Relaxed surfaces of WN4Ge2 (P63/mmc)

Miller indices refer to the conventional cell with roughly a = 3.0 Å, c = 20.4 Å. A slab's termination, or an adsorbate's site, needn't be the most stable one. Unless it was free, the lattice is the bulk crystal's, which may come from another functional.

A (0001) slab (4 Ge, 8 N and 2 W atoms), relaxed in r2SCAN+rVV10:
14
Lattice="2.9964 0 0 -1.4982 2.5949 0 0 0 32.1135" pbc="T T F"
N 0 1.73 7.364
Ge 1.498 0.865 7.955
N 1.498 0.865 9.808
W 0 0 11.023
N 1.498 0.865 12.239
Ge 1.498 0.865 14.091
N 0 1.73 14.676
N 1.498 0.865 17.438
Ge 0 1.73 18.023
N 0 1.73 19.875
W 0 0 21.09
N 0 1.73 22.306
Ge 0 1.73 24.159
N 1.498 0.865 24.749
